Relaxed structures: F-43m GaSb(110) on F-43m BeSe(110)

3 cells of GaSb(110) on 4 of BeSe(110), with [1-1-2] along [1-10]; the film is strained by −2.6% and −2.6% in the plane and +1.8% along its normal. The learned potential PET-MAD placed the film on the substrate, for up to three pairs of terminations. DFT then relaxed up to 6 Å on each side of the interface, with the rest of the substrate held and the rest of the film rigid, and the same atoms of each slab alone.

The strained slab of F-43m GaSb(110) alone (33 Ga and 33 Sb atoms), relaxed in r2SCAN+rVV10:
66
Lattice="7.291 0 0 0 10.311 0 0 0 35.84" pbc="T T F"
Sb 0.766 2.247 6.631
Sb 5.627 5.684 6.631
Sb 3.196 9.121 6.631
Ga 5.776 3.212 7.421
Ga 3.346 6.649 7.421
Ga 0.916 10.086 7.421
Ga 1.715 2.931 9.029
Ga 6.576 6.368 9.029
Ga 4.145 9.805 9.029
Sb 4.199 2.108 9.176
Sb 1.768 5.545 9.176
Sb 6.629 8.982 9.176
Sb 0.585 2.13 11.296
Sb 5.445 5.567 11.296
Sb 3.015 9.004 11.296
Ga 5.404 2.961 11.355
Ga 2.973 6.398 11.355
Ga 0.543 9.835 11.355
Sb 4.204 2.121 13.523
Ga 1.74 2.956 13.524
Sb 1.774 5.558 13.523
Ga 6.601 6.393 13.524
Sb 6.634 8.995 13.523
Ga 4.171 9.83 13.524
Sb 0.558 2.121 15.721
Ga 5.386 2.956 15.722
Sb 5.419 5.558 15.721
Ga 2.956 6.393 15.722
Sb 2.989 8.995 15.721
Ga 0.525 9.83 15.722
Sb 4.204 2.121 17.919
Ga 1.74 2.956 17.92
Sb 1.774 5.558 17.919
Ga 6.601 6.393 17.92
Sb 6.634 8.995 17.919
Ga 4.171 9.83 17.92
Sb 0.558 2.121 20.117
Ga 5.386 2.956 20.118
Sb 5.419 5.558 20.117
Ga 2.956 6.393 20.118
Sb 2.989 8.995 20.117
Ga 0.525 9.83 20.118
Sb 4.204 2.121 22.316
Ga 1.74 2.956 22.316
Sb 1.774 5.558 22.316
Ga 6.601 6.393 22.316
Sb 6.634 8.995 22.316
Ga 4.171 9.83 22.316
Sb 0.578 2.133 24.536
Ga 5.398 2.963 24.49
Sb 5.438 5.57 24.536
Ga 2.968 6.4 24.49
Sb 3.008 9.007 24.536
Ga 0.538 9.837 24.49
Sb 4.199 2.116 26.667
Sb 1.769 5.553 26.667
Sb 6.63 8.99 26.667
Ga 1.716 2.938 26.814
Ga 6.577 6.375 26.814
Ga 4.147 9.812 26.814
Ga 5.77 3.237 28.409
Ga 3.34 6.674 28.409
Ga 0.909 10.111 28.409
Sb 0.751 2.264 29.206
Sb 5.612 5.701 29.206
Sb 3.181 9.138 29.206
